Relaxed structures: amorphous SiO2/HfO2 with an oxide layer of 75% Ba and 25% Sm

Each slab has the added oxide between SiO2 below and HfO2 above. Learned potentials melted, quenched and relaxed it. DFT then relaxed only its middle, for up to 12 steps.

A slab (Ba6Hf24O105Si24Sm2), relaxed in r2SCAN:
161
Lattice="10.5 0 0 0 10.5 0 0 0 30" pbc="T T F"
O 4.016 4.548 5.483
O 1.372 5.433 5.603
O 9.2 5.596 5.555
O 5.059 8.904 5.564
O 6.581 5.103 5.689
O 3.246 7.139 5.663
O 7.426 7.683 5.729
O 5.934 2.507 5.847
O 7.062 10.428 5.801
O 2.529 9.743 5.941
O 8.515 2.015 5.95
O 0.161 3.307 6.123
Si 2.9 5.617 6.071
Si 7.759 6.128 6.138
Si 5.436 4.038 6.155
Si 3.629 8.592 6.235
Si 6.535 8.962 6.23
O 0.315 0.647 6.253
Si 0.003 4.905 6.276
Si 7.073 1.446 6.381
Si 9.963 1.967 6.653
Si 1.467 10.311 7.026
O 2.956 5.472 7.696
O 7.894 6.068 7.749
O 0.84 8.974 7.745
O 5.168 4.098 7.77
O 10.377 5.223 7.875
O 3.792 8.636 7.871
O 6.391 8.9 7.869
O 7.075 1.338 7.999
O 2.117 0.875 8.1
O 5.305 6.587 8.229
O 9.82 1.981 8.273
Si 4.356 5.309 8.494
O 4.625 1.343 8.579
Si 5.158 8.145 8.612
Si 9.157 5.873 8.728
O 9.693 7.353 9.248
Si 0.169 8.657 9.178
Si 3.166 1.264 9.266
Si 6.1 1.609 9.268
O 9.972 10.07 9.53
Si 9.932 1.188 9.651
O 6.576 3.061 9.875
O 8.677 4.891 9.936
O 2.912 2.667 10.021
O 4.203 5.214 10.117
O 4.979 8.348 10.159
O 3.029 0.036 10.325
O 1.31 8.418 10.328
O 6.079 0.57 10.506
O 0.594 1.913 10.458
O 8.634 1.367 10.575
Si 7.484 4.097 10.734
Si 1.665 3.039 11.036
O 1.254 4.544 11.171
Si 2.128 9.545 11.187
O 6.52 5.229 11.326
Si 4.899 5.254 11.629
Si 4.68 8.272 11.721
Si 5.865 0.439 12.128
Si 8.558 1.758 12.129
O 8.116 3.336 12.069
O 3.152 8.694 12.123
O 1.054 10.254 12.135
O 4.809 6.789 12.277
O 5.744 9.291 12.368
O 1.842 2.362 12.543
O 7.364 0.86 12.757
O 4.715 1.259 12.783
O 4.407 4.29 12.765
Ba 0.787 6.363 12.799
Si 0.971 1.096 13.069
O 9.855 1.496 13.06
Ba 7.423 8.435 14.276
Ba 5.926 2.824 14.379
O 1.474 0.757 14.524
O 9.944 7.861 14.686
O 6.031 10.444 14.94
O 0.53 5.299 15.078
Ba 2.319 3.503 15.245
O 7.824 5.955 15.4
Ba 3.633 10.052 15.532
Hf 9.68 6.415 15.953
Ba 10.158 0.261 16.25
O 4.622 4.117 16.454
O 8.082 2.309 16.611
Sm 5.931 5.881 16.586
O 4.663 7.748 16.58
O 7.96 8.935 16.699
Sm 6.775 0.462 16.846
O 4.724 1.531 16.951
O 1.086 2.203 16.954
O 9.527 6.837 17.959
Hf 4.747 2.981 18.294
O 9.907 4.311 18.334
O 6.452 4.374 18.312
O 3.144 9.506 18.251
Hf 8.194 3.132 18.42
O 6.5 7.006 18.491
Hf 4.668 8.212 18.508
O 9.862 9.546 18.467
O 2.828 3.797 18.59
Hf 8.236 8.311 18.614
O 6.222 9.585 18.58
Hf 0.913 2.895 18.733
O 6.689 1.844 18.978
O 9.527 1.832 19.158
O 4.278 6.569 19.568
O 1.28 6.49 19.705
O 1.373 1.258 19.766
O 4.326 1.358 19.762
Hf 9.97 5.71 19.874
Hf 2.814 5.279 20.05
Hf 6.484 5.561 20.033
Hf 2.841 10.428 19.989
Hf 10.076 0.099 20.07
Hf 6.09 0.327 20.136
O 8.271 6.818 20.229
O 8.067 4.216 20.387
O 8.103 9.733 20.417
O 1.028 4.103 20.526
O 4.774 4.205 20.46
O 4.616 9.34 20.538
O 1.152 9.388 20.595
O 2.882 5.353 22.15
O 6.384 5.355 22.149
O 9.882 5.353 22.148
O 2.88 0.106 22.161
O 6.383 0.104 22.159
O 9.88 0.105 22.164
O 2.882 2.825 22.349
O 6.379 2.826 22.349
O 9.88 2.826 22.35
O 2.882 8.079 22.354
O 6.38 8.078 22.353
O 9.882 8.078 22.354
Hf 1.131 3.94 22.631
Hf 4.631 3.939 22.633
Hf 8.13 3.94 22.631
Hf 1.131 9.193 22.646
Hf 4.632 9.191 22.644
Hf 8.131 9.192 22.645
Hf 2.881 1.356 23.744
Hf 6.38 1.354 23.743
Hf 9.88 1.358 23.745
Hf 2.881 6.601 23.736
Hf 6.38 6.601 23.736
Hf 9.88 6.6 23.736
O 1.132 0.06 24.121
O 4.635 0.057 24.118
O 8.129 0.059 24.12
O 1.131 5.305 24.106
O 4.632 5.305 24.106
O 8.133 5.306 24.106
O 1.131 2.501 24.16
O 4.629 2.499 24.164
O 8.129 2.501 24.162
O 1.131 7.745 24.165
O 4.63 7.745 24.166
O 8.129 7.746 24.164

A slab (Ba6Hf24O105Si24Sm2), relaxed in r2SCAN:
161
Lattice="10.5 0 0 0 10.5 0 0 0 30" pbc="T T F"
O 6.726 3.791 5.408
O 4.233 2.712 5.478
O 1.91 1.123 5.867
O 9.252 4.657 5.904
Si 5.255 3.833 6.093
O 4.84 5.424 6.072
O 0.233 6.815 6.221
O 0.331 9.541 6.243
Si 3.357 1.663 6.394
Si 7.985 3.82 6.436
O 4.16 0.255 6.622
O 8.543 8.26 6.696
O 8.288 2.269 6.754
Si 10.364 5.351 6.859
Si 10.164 8.204 6.856
Si 1.011 0.326 6.969
O 1.026 4.237 7.002
O 6.202 9.382 7.096
O 4.175 7.852 7.228
Si 4.406 6.244 7.437
Si 4.647 9.438 7.475
O 10.489 1.35 7.674
O 2.946 2.609 7.675
O 5.408 3.419 7.69
Si 7.622 9.087 7.749
O 7.623 4.59 7.826
O 3.037 5.492 7.828
Si 8.918 1.454 7.992
Si 2.288 4.052 8.003
O 8.337 10.475 8.086
O 1.908 10.267 8.193
O 9.9 5.67 8.392
O 10.433 8.205 8.47
O 5.475 5.844 8.646
Si 6.268 4.406 8.679
O 4.267 9.809 9.016
O 7.386 8.302 9.135
O 8.599 2.178 9.39
Si 10.288 6.881 9.397
O 1.7 3.887 9.525
Si 2.751 10.115 9.576
O 6.82 3.981 10.163
O 0.893 6.149 10.335
O 2.575 0.977 10.426
Si 8.27 3.169 10.582
Si 0.689 4.548 10.644
O 9.318 7.489 10.565
O 2.425 8.871 10.575
O 9.603 4.124 10.728
Si 7.959 8.414 10.655
O 8.026 9.99 10.998
Ba 4.171 4.995 11.474
O 4.753 8.186 11.677
O 7.973 2.198 11.817
O 7.201 7.62 11.837
Si 3.143 1.254 11.95
O 4.362 2.271 11.885
Si 3.228 8.69 12.044
O 1.398 4.308 12.059
Si 8.349 0.589 12.206
O 9.838 0.385 12.631
O 3.376 10.253 12.582
Si 5.862 7.685 12.779
O 2.021 1.939 12.992
O 2.602 7.563 12.96
O 5.476 6.212 13.315
O 7.214 0.391 13.37
Si 1.92 3.518 13.414
Ba 10.434 7.934 13.545
O 3.351 4.146 13.739
O 5.995 8.695 14.027
Ba 5.396 2.235 14.36
Si 7.119 9.763 14.617
O 0.902 3.699 14.65
O 9.645 5.709 14.673
O 8.502 9.072 14.869
Ba 0.007 0.976 14.985
Sm 3.791 6.094 15.055
O 1.001 9.311 15.316
Si 0.349 5.073 15.51
O 1.576 6.129 15.645
O 6.476 0.163 15.818
O 7.284 2.806 15.869
O 3.826 7.848 16.246
Ba 7.691 5.306 16.292
O 4.851 4.702 16.565
O 10.3 4.527 16.936
Sm 1.845 8.308 16.923
O 9.255 0.906 17.165
Hf 7.38 1.449 17.227
Ba 5.106 8.108 18.302
Hf 4.965 4.418 18.526
O 6.102 2.55 18.595
O 8.585 2.948 18.604
O 6.423 5.839 18.618
O 3.45 10.182 18.599
O 1.056 6.708 18.677
O 6.34 10.415 18.651
O 0.691 2.537 18.841
O 8.986 6.21 18.803
O 0.812 9.629 18.776
O 8.797 9.486 18.897
Hf 10.006 0.785 19.025
Hf 10.045 4.342 18.96
O 3.6 2.84 19.092
O 3.603 5.584 19.247
Hf 4.697 1.074 19.337
Hf 9.971 7.928 19.371
Hf 2.034 2.574 20.348
Hf 7.467 6.158 20.349
Hf 2.203 6.421 20.301
O 3.308 8.068 20.282
Hf 2.263 9.744 20.309
O 8.569 1.029 20.412
Hf 7.43 2.816 20.354
Hf 7.394 9.705 20.364
O 8.697 4.442 20.612
O 1.063 4.484 20.591
O 6.058 4.381 20.74
O 6.176 8.014 20.719
O 0.807 0.908 20.777
O 3.327 0.956 20.818
O 8.622 7.858 20.802
O 6.056 1.024 20.879
O 0.817 8.038 20.883
O 1.996 2.729 22.471
O 7.245 2.731 22.47
O 1.993 6.219 22.472
O 7.244 6.221 22.472
O 1.991 9.72 22.468
O 7.241 9.725 22.466
O 4.718 2.721 22.67
O 9.966 2.723 22.664
O 4.715 6.219 22.671
O 9.966 6.222 22.668
O 4.713 9.717 22.664
O 9.964 9.723 22.658
Hf 0.579 0.973 22.95
Hf 5.827 0.969 22.952
Hf 0.582 4.472 22.954
Hf 5.832 4.471 22.958
Hf 0.578 7.972 22.951
Hf 5.827 7.969 22.954
Hf 3.243 2.719 24.058
Hf 8.493 2.721 24.054
Hf 3.242 6.216 24.059
Hf 8.493 6.222 24.057
Hf 3.241 9.715 24.055
Hf 8.492 9.721 24.05
O 1.945 0.973 24.424
O 7.196 0.975 24.423
O 1.948 4.471 24.432
O 7.199 4.474 24.433
O 1.945 7.968 24.427
O 7.197 7.976 24.425
O 4.386 0.964 24.477
O 9.638 0.969 24.475
O 4.391 4.467 24.484
O 9.641 4.47 24.478
O 4.386 7.969 24.482
O 9.638 7.975 24.476

A slab (Ba6Hf24O105Si24Sm2), relaxed in r2SCAN:
161
Lattice="10.5 0 0 0 10.5 0 0 0 30" pbc="T T F"
O 2.177 1.953 5.267
O 4.917 3.121 5.529
O 10.025 1.533 5.685
O 7.594 2.522 5.781
O 1.139 9.95 5.787
O 7.888 10.375 5.914
Si 1.027 1.058 6.045
Si 3.613 2.255 6.04
O 4.228 0.771 6.214
Si 8.544 1.323 6.33
O 7.317 7.693 6.311
Si 6.32 3.353 6.366
O 6.665 4.953 6.373
O 0.892 7.412 6.526
O 9.104 5.886 6.646
O 3.289 8.769 6.665
Si 1.653 8.799 6.834
O 0.946 4.78 6.868
Si 7.343 9.203 6.914
Si 7.544 6.204 6.954
Si 0.102 6.146 7.175
Si 4.272 9.977 7.183
O 3.107 3.1 7.34
O 5.803 9.532 7.306
O 1.308 1.248 7.651
O 6.145 2.661 7.844
Si 2.081 4.221 7.875
O 8.712 1.345 7.974
O 3.034 5.487 8.231
O 8.376 9.32 8.194
O 1.35 9.315 8.376
O 7.179 6.339 8.532
O 3.615 0.023 8.568
Si 2.012 0.276 8.762
O 10.498 6.438 8.755
Si 8.544 0.18 9.098
O 1.149 4.034 9.251
Si 5.81 2.731 9.423
O 4.968 6.638 9.457
O 4.647 3.858 9.589
Si 4.016 5.37 9.557
Si 6.443 7.212 9.717
O 9.948 0.082 9.823
O 5.192 1.286 9.865
Si 0.217 5.274 9.917
O 6.04 8.805 9.866
O 7.45 0.292 10.282
O 1.859 0.754 10.301
O 6.987 3.003 10.5
O 9.234 4.909 10.477
Si 5.884 10.352 10.485
O 7.318 6.817 11.016
O 3.496 5.574 11.055
Si 0.379 0.325 11.152
O 1.046 5.857 11.159
Si 8.402 5.704 11.68
Sm 3.478 1.963 11.816
O 0.637 9.384 11.78
O 5.05 10.28 11.828
O 10.305 1.505 11.997
Si 6.783 3.169 12.139
Si 2.265 5.301 12.103
Ba 2.962 8.628 12.138
O 2.178 3.733 12.426
O 7.431 4.625 12.442
O 5.229 3.16 12.508
O 9.323 6.428 12.703
Ba 8.74 8.867 12.81
O 2.358 0.733 13.157
O 7.554 2.146 13.154
O 2.512 6.267 13.351
Ba 0.062 2.946 13.911
O 6.664 7.454 14.476
Ba 5.317 5.162 14.631
Si 1.903 0.231 14.652
Si 7.398 1.543 14.698
O 7.545 10.44 14.664
O 0.373 10.208 14.839
O 2.874 9.445 14.905
O 9.279 7.87 15.224
O 5.986 1.983 15.382
O 2.047 1.625 15.537
Ba 1.421 7.419 15.461
O 8.674 2.108 15.573
Si 7.794 7.31 15.634
Ba 5.261 9.263 15.895
O 7.72 5.747 16.148
O 3.787 6.481 16.234
Sm 9.098 9.935 16.331
O 0.222 3.539 16.938
O 7.435 8.322 16.87
O 4.553 3.874 17.079
Hf 5.6 2.232 17.376
O 7.442 0.889 17.523
O 3.819 1.127 17.549
Hf 1.909 2.223 17.456
O 0.181 1.013 17.581
Hf 9.003 2.512 17.668
O 7.15 3.52 17.698
Hf 3.766 5.53 17.912
Hf 7.601 5.439 18.138
O 1.86 6.689 18.131
O 9.381 6.636 18.203
O 2.229 4.096 18.32
O 5.687 6.346 18.32
Hf 0.428 5.12 18.4
O 2.085 9.546 18.815
O 5.536 9.539 18.764
O 9.151 9.546 18.782
O 9.186 4.19 18.851
Hf 7.313 0.041 19.373
Hf 0.365 0.051 19.433
Hf 3.821 0.073 19.354
O 2.025 1.558 19.468
O 5.639 1.599 19.453
O 9.058 1.562 19.546
Hf 5.597 7.623 19.924
Hf 2.104 7.658 19.941
Hf 9.121 7.675 19.939
O 3.774 6.097 20.051
O 7.465 6.102 20.132
O 0.453 6.015 20.207
O 3.858 8.65 20.333
O 7.346 8.652 20.296
O 0.353 8.648 20.4
O 0.384 3.403 21.038
O 3.879 3.406 21.046
O 7.356 3.406 21.073
O 7.327 0.838 21.286
O 0.352 0.867 21.302
O 3.844 0.853 21.255
Hf 2.128 2.44 21.472
Hf 5.626 2.419 21.464
Hf 9.113 2.446 21.477
O 2.106 6.856 21.89
O 5.608 6.855 21.885
O 9.12 6.852 21.889
Hf 0.378 5.318 22.089
Hf 3.878 5.322 22.087
Hf 7.382 5.319 22.087
O 2.127 4.333 22.586
O 5.628 4.335 22.584
O 9.126 4.329 22.594
O 2.111 9.426 22.567
O 5.616 9.428 22.555
O 9.111 9.422 22.57
Hf 0.356 0.025 23.114
Hf 3.858 0.027 23.104
Hf 7.359 0.027 23.116
O 2.116 1.363 23.269
O 5.615 1.363 23.271
O 9.117 1.359 23.287
Hf 2.113 7.758 23.696
Hf 5.614 7.763 23.691
Hf 9.117 7.755 23.697
O 0.368 6.504 23.834
O 3.867 6.508 23.828
O 7.367 6.51 23.825
O 0.363 8.945 24.416
O 3.869 8.949 24.407
O 7.357 8.948 24.416

A slab (Ba6Hf24O105Si24Sm2), relaxed in r2SCAN:
161
Lattice="10.5 0 0 0 10.5 0 0 0 29" pbc="T T F"
O 7.251 0.693 5.019
O 0.292 7.362 5.05
O 4.544 0.043 5.103
O 9.718 9.804 5.135
O 3.735 7.748 5.244
O 1.915 9.595 5.174
O 5.562 2.706 5.492
O 0.119 4.393 5.467
Si 0.486 8.895 5.619
Si 3.477 9.357 5.625
Si 5.759 1.071 5.656
O 9.642 1.796 5.749
O 4.323 5.068 5.749
Si 8.717 0.44 5.751
Si 0.344 5.976 5.946
Si 3.5 6.407 6.206
Si 5.507 4.121 6.364
O 1.92 6.02 6.424
Si 10.071 3.192 6.461
O 6.832 5.11 6.496
O 9.479 6.137 6.876
O 8.721 3.647 7.226
O 8.28 10.356 7.222
O 5.866 0.78 7.252
O 0.529 8.757 7.253
O 3.595 9.379 7.253
Si 8.234 5.179 7.363
O 4.152 6.838 7.633
O 6.113 8.684 7.639
O 0.654 3.058 7.678
O 5.189 3.599 7.872
Si 6.819 10.139 7.905
Si 4.563 8.34 8.057
O 0.574 0.648 8.249
Si 0.458 9.596 8.625
O 2.973 1.842 8.661
Si 1.421 1.982 8.656
O 8.19 5.633 8.892
O 9.614 8.948 9.345
Si 4.905 4.222 9.353
O 5.857 5.474 9.531
O 6.912 10.477 9.49
O 4.437 8.541 9.668
O 1.66 9.31 9.669
O 3.433 4.76 9.854
O 0.958 2.379 10.21
O 9.257 1.117 10.316
Si 7.292 5.935 10.254
O 5.379 3.106 10.476
O 2.045 6.908 10.49
Ba 4.091 0.675 10.631
Si 7.877 0.417 10.732
Ba 0.024 4.877 10.668
O 6.609 7.387 10.688
Si 9.232 8.342 10.809
O 8.771 6.788 10.925
Si 1.611 8.386 11.002
Si 3.101 5.782 11.11
Si 5.167 7.979 11.082
O 7.545 4.495 11.168
Si 10.406 1.749 11.31
O 7.092 1.594 11.53
O 8.277 9.507 11.505
Si 6.622 3.186 11.565
O 4.321 6.69 11.638
O 0.129 8.239 11.63
O 0.536 0.489 12.096
O 2.456 9.188 12.114
O 5.325 9.155 12.114
O 9.906 2.941 12.221
O 2.298 5.059 12.271
O 2.873 1.072 13.083
O 6.107 3.331 13.064
Si 1.712 10.394 13.062
Ba 7.321 8.09 13.829
O 6.463 5.81 14.023
Si 5.873 4.386 14.346
Hf 3.087 2.596 14.455
O 4.249 4.24 14.529
O 1.327 9.806 14.457
Sm 2.191 5.755 14.584
Ba 9.445 3.954 14.679
O 0.109 6.199 14.798
O 1.532 3.565 14.909
O 6.471 9.915 15.324
Ba 3.766 9.529 15.477
O 6.644 3.68 15.593
O 3.561 1.604 15.968
O 3.178 7.104 16.041
Ba 0.053 7.95 16.704
O 8.982 2.415 16.781
O 7.76 7.811 16.884
Hf 6.851 9.654 17.144
Hf 7.256 3.221 17.451
O 2.219 8.98 17.719
O 5.296 8.288 17.793
O 7.965 5.059 17.918
O 5.351 0.26 18.048
O 8.56 10.487 18.002
O 1.68 6.071 18.132
Hf 3.33 7.236 18.078
Sm 3.58 1.75 18.215
O 4.958 5.803 18.203
O 1.32 0.929 18.313
Hf 6.725 6.796 18.306
Hf 9.96 1.729 18.459
O 5.527 3.117 18.501
O 0.086 3.562 19.076
O 8.185 2.725 19.27
O 3.066 3.527 19.436
O 10.417 8.712 19.422
Hf 1.681 9.735 19.533
O 7.079 8.336 19.566
Hf 1.538 4.883 19.692
Hf 4.821 4.528 19.767
Hf 8.748 4.535 19.817
O 3.42 8.475 19.804
Hf 5.138 9.668 19.785
Hf 8.667 9.638 19.874
O 3.465 0.488 20.15
O 6.841 5.569 20.16
O 6.829 0.28 20.342
O 10.085 0.675 20.251
O 10.26 5.796 20.293
O 3.329 5.873 20.269
O 1.57 4.576 21.898
O 5.069 4.574 21.896
O 8.567 4.577 21.899
O 1.571 9.827 21.895
O 5.068 9.823 21.897
O 8.567 9.826 21.894
O 1.57 1.853 22.091
O 5.069 1.85 22.091
O 8.568 1.852 22.09
O 1.568 7.101 22.089
O 5.069 7.099 22.091
O 8.568 7.101 22.09
Hf 3.318 0.736 22.382
Hf 6.818 0.736 22.381
Hf 10.318 0.739 22.378
Hf 3.317 5.985 22.379
Hf 6.817 5.985 22.382
Hf 10.317 5.987 22.382
Hf 1.57 3.322 23.482
Hf 5.069 3.32 23.48
Hf 8.569 3.321 23.481
Hf 1.569 8.572 23.478
Hf 5.069 8.569 23.48
Hf 8.569 8.572 23.478
O 10.318 9.865 23.847
O 3.319 2.172 23.908
O 6.819 2.171 23.907
O 10.319 2.173 23.906
O 3.319 4.613 23.853
O 6.816 4.612 23.854
O 10.318 4.615 23.855
O 3.317 7.421 23.904
O 6.819 7.421 23.907
O 10.319 7.424 23.906
O 3.318 9.862 23.854
O 6.819 9.863 23.853

A slab (Ba6Hf24O105Si24Sm2), relaxed in r2SCAN:
161
Lattice="10.5 0 0 0 10.5 0 0 0 30" pbc="T T F"
O 6.674 5.241 5.405
O 9.338 4.465 5.546
O 5.724 2.921 5.649
O 8.583 6.984 5.635
O 5.652 0.36 5.779
O 0.932 2.723 5.922
O 3.814 4.537 5.86
O 0.122 8.522 5.877
O 7.84 9.416 5.873
Si 8.158 5.497 6.035
O 5.369 8.294 6.025
O 1.144 0.239 6.12
Si 5.435 4.437 6.104
O 3.397 1.702 6.213
O 3.029 6.829 6.241
Si 9.041 8.372 6.291
Si 5.002 1.686 6.395
Si 6.322 9.556 6.439
Si 0.051 3.935 6.5
Si 1.845 1.586 6.622
O 1.177 5.092 6.722
Si 1.333 9.261 6.723
Si 2.759 5.348 6.823
O 2.973 9.179 6.766
Si 4.019 7.942 6.857
O 5.596 4.886 7.666
O 8.157 5.403 7.662
O 5.412 1.902 7.941
O 9.838 3.473 7.894
O 8.956 8.503 7.913
O 6.14 9.698 8.057
O 1.737 1.59 8.242
O 4.577 7.365 8.294
O 0.969 8.95 8.28
O 3.217 5.222 8.406
Si 8.679 4.283 8.713
Si 4.744 5.787 8.719
Si 9.995 9.21 8.925
O 9.903 0.354 8.975
O 7.448 3.324 9.171
Si 6.17 2.326 9.307
Si 0.795 1.158 9.507
Si 6.097 9.978 9.673
O 6.716 0.959 9.954
O 9.499 4.721 10.023
O 4.513 10 9.965
O 5.038 3.008 10.228
O 5.044 5.612 10.272
O 1.786 0.215 10.359
O 0.279 2.38 10.428
O 9.734 8.547 10.37
Ba 1.352 6.673 10.519
O 7.07 9.022 10.598
Si 3.162 9.97 10.946
O 2.821 8.409 11.099
Si 10.057 3.639 11.174
Si 4.711 4.265 11.202
O 8.092 6.683 11.338
Si 8.352 8.23 11.314
O 3.148 4.211 11.576
O 0.672 4.587 11.867
O 8.919 3.292 12.207
O 3.567 0.116 12.329
O 5.611 4.261 12.497
Si 2.042 4.505 12.829
Sm 7.63 5.081 12.845
O 8.891 8.731 12.797
O 2.287 5.989 13.344
Ba 4.336 8.127 13.29
Ba 4.207 2.005 13.816
O 1.894 3.256 13.794
O 6.919 7.553 14.018
Ba 0.326 1.05 14.124
Si 8.247 8.406 14.327
O 7.787 4.824 14.928
O 8.167 9.918 14.939
O 5.298 10.419 14.886
O 2.357 0.276 15.139
O 9.153 7.598 15.464
O 3.622 8.046 15.714
O 6.815 2.299 15.824
O 4.356 4.595 15.756
Hf 6.836 0.291 16.105
O 9.538 1.928 16.204
Ba 2.149 5.963 16.189
Hf 3.729 9.973 16.204
Hf 8.43 3.789 16.44
Ba 6.019 6.689 16.424
O 9.778 5.329 16.698
Hf 5.284 3.32 16.809
O 4.353 1.525 16.867
Si 9.407 6.901 16.982
O 6 9.293 17.097
O 6.891 4.282 17.58
O 0.223 7.514 17.733
Si 9.559 1.463 17.777
O 8.192 7.068 18.034
O 8.13 0.698 18.108
O 0.202 0.493 18.308
O 3.529 10.025 18.263
O 9.431 3.019 18.396
O 4.417 3.46 18.627
O 4.742 7.225 18.698
Hf 3.865 1.47 19.024
Hf 5.273 9.191 18.989
O 5.764 0.665 19.225
O 1.975 6.088 19.419
Hf 0.431 7.238 19.739
O 2.169 1.318 19.99
O 7.027 9.124 20.011
O 1.782 8.668 20.081
Hf 0.816 0.005 20.183
Hf 7.606 0.518 20.163
Hf 8.926 3.658 20.23
Hf 5.634 3.789 20.233
O 7.333 4.915 20.201
Hf 3.492 7.058 20.218
O 7.263 2.489 20.28
Sm 7.723 7.08 20.361
O 9.764 5.605 20.588
O 9.72 8.813 20.636
O 9.607 1.603 20.681
O 4.586 2.155 20.791
O 4.552 5.431 20.771
O 4.38 8.811 20.772
O 5.956 3.649 22.347
O 5.962 0.145 22.352
O 0.713 0.154 22.356
O 0.707 3.663 22.353
O 5.963 7.144 22.354
O 0.715 7.168 22.363
O 3.432 0.152 22.548
O 3.426 3.652 22.539
O 8.679 3.658 22.546
O 8.682 0.153 22.552
O 3.433 7.155 22.551
O 8.685 7.157 22.558
Hf 4.543 1.903 22.828
Hf 9.792 1.907 22.833
Hf 4.546 5.401 22.83
Hf 9.797 5.407 22.842
Hf 4.548 8.902 22.835
Hf 9.801 8.907 22.847
Hf 1.959 0.156 23.941
Hf 7.208 0.15 23.939
Hf 1.959 3.655 23.936
Hf 7.204 3.651 23.935
Hf 7.21 7.149 23.943
Hf 1.964 7.157 23.946
O 0.658 1.914 24.307
O 5.907 1.902 24.305
O 0.666 5.411 24.316
O 5.911 5.394 24.308
O 0.664 8.915 24.327
O 5.913 8.899 24.312
O 3.102 1.906 24.358
O 8.349 1.903 24.358
O 3.108 5.401 24.357
O 8.354 5.4 24.367
O 3.108 8.907 24.363
O 8.354 8.903 24.369

A slab (Ba6Hf24O105Si24Sm2), relaxed in r2SCAN:
161
Lattice="10.5 0 0 0 10.5 0 0 0 29" pbc="T T F"
O 9.456 5.36 5.023
O 6.75 5.894 5.045
O 4.896 7.964 5.019
O 4.37 0.25 5.32
O 0.571 7.324 5.32
O 1.628 4.806 5.406
O 2.514 9.02 5.421
O 4.18 5.397 5.477
Si 5.356 6.507 5.638
Si 4.083 9.208 5.744
O 6.089 2.103 5.786
O 3.513 2.834 5.764
Si 8.049 5.33 5.85
Si 0.357 5.767 5.759
O 0.042 10.028 5.774
Si 1.043 8.726 5.98
Si 4.574 1.642 6.138
Si 3.06 4.377 6.078
O 7.927 3.803 6.358
O 8.487 1.21 6.555
Si 7.349 2.369 6.767
Si 9.803 0.37 6.978
O 8.207 6.273 7.17
O 5.62 6.753 7.221
O 4.476 9.098 7.324
O 0.142 5.611 7.379
O 1.114 8.47 7.572
O 4.504 1.344 7.742
O 0.369 1.413 7.682
O 2.906 4.525 7.701
O 9.441 9.755 8.106
Si 4.758 7.742 8.158
O 6.78 2.412 8.303
Si 9.351 6.058 8.284
O 3.315 7.041 8.325
Si 0.017 8.71 8.73
Si 5.677 1.215 8.88
Si 2.967 5.586 8.914
O 6.512 10.402 8.926
O 9.532 7.45 9.047
Si 0.306 1.812 9.285
O 0.994 3.287 9.336
O 9.442 4.958 9.484
O 5.409 7.97 9.589
O 1.545 5.774 9.691
O 9.339 1.799 9.897
Si 0.478 4.603 10.041
O 4.087 5.165 10.045
O 1.337 0.892 10.126
O 0.542 8.972 10.203
O 5.156 1.656 10.419
Ba 8.174 9.866 10.621
Ba 7.522 3.433 10.682
Si 5.256 8.219 11.18
Si 1.139 10.19 11.206
O 0.43 4.546 11.645
Si 4.155 5.602 11.625
O 5.346 9.758 11.563
O 4.071 7.234 11.729
O 6.668 7.587 11.732
Si 5.519 0.874 11.9
O 2.442 9.72 11.925
O 7.094 1.248 12.052
O 8.275 5.513 12.139
O 5.622 5.208 12.28
O 10.406 10.375 12.254
O 2.993 4.839 12.41
Si 6.949 6.215 12.583
Ba 0.001 7.374 12.723
Si 1.48 4.392 12.919
O 4.808 1.142 13.32
O 1.431 2.961 13.579
Ba 8.98 1.274 13.959
O 1.019 5.462 14.023
Ba 2.246 0.589 14.063
O 7.441 9.326 14.129
O 6.949 6.63 14.158
O 1.42 8.265 14.69
Si 7.633 7.933 14.933
O 3.829 9.265 15.1
O 9.216 7.64 15.199
Sm 5.743 10.348 15.329
Ba 5.179 4.014 15.503
Si 2.833 8.087 15.509
O 3.509 6.668 15.822
O 10.285 10.427 15.827
O 10.042 2.587 15.851
Sm 1.181 4.04 15.883
O 6.68 1.785 15.995
O 2.949 2.653 16.113
O 6.8 8.084 16.298
Hf 0.106 8.627 16.3
O 2.11 8.365 17.018
Hf 10.13 1.452 17.418
O 7.874 5.301 17.524
O 8.306 0.251 17.643
O 1.694 5.55 17.645
O 4.794 0.344 17.654
O 1.561 0.494 17.709
O 4.918 5.53 17.75
O 5.028 2.867 17.8
Hf 3.174 1.845 17.934
Hf 6.652 6.818 17.948
Hf 3.281 6.854 18.032
Hf 6.784 1.715 18.052
O 0.965 2.945 18.105
O 5.011 8.046 18.235
O 8.679 2.654 18.308
O 10.294 8.767 18.332
O 7.699 7.986 19.081
Hf 4.948 4.233 19.345
Hf 8.284 4.399 19.251
Hf 1.459 4.463 19.305
Hf 1.418 9.713 19.255
Hf 4.717 9.657 19.311
Hf 8.534 9.679 19.301
O 3.149 3.188 19.443
O 2.925 8.408 19.452
O 6.646 3.114 19.615
O 6.616 0.216 19.68
O 10.207 0.388 19.797
O 3.151 0.457 19.764
O 10.112 5.234 19.755
O 3.188 5.697 19.786
O 6.588 5.662 19.804
O 1.39 4.463 21.444
O 4.897 4.464 21.446
O 8.391 4.46 21.448
O 1.39 9.713 21.444
O 4.9 9.713 21.445
O 8.391 9.711 21.448
O 1.39 1.736 21.637
O 4.893 1.738 21.638
O 8.389 1.736 21.644
O 1.392 6.988 21.636
O 4.894 6.988 21.64
O 8.393 6.987 21.642
Hf 3.142 0.624 21.927
Hf 6.641 0.621 21.933
Hf 10.14 0.621 21.93
Hf 3.143 5.874 21.928
Hf 6.643 5.871 21.931
Hf 10.141 5.872 21.929
Hf 1.391 3.208 23.026
Hf 4.892 3.207 23.028
Hf 8.391 3.207 23.031
Hf 1.394 8.457 23.026
Hf 4.896 8.457 23.028
Hf 8.394 8.456 23.031
O 3.141 4.5 23.398
O 6.641 4.498 23.405
O 10.14 4.5 23.402
O 6.642 9.748 23.407
O 10.142 9.749 23.403
O 3.143 9.75 23.396
O 3.14 2.06 23.452
O 6.639 2.057 23.458
O 10.142 2.059 23.455
O 3.143 7.31 23.453
O 6.643 7.306 23.457
O 10.145 7.309 23.454
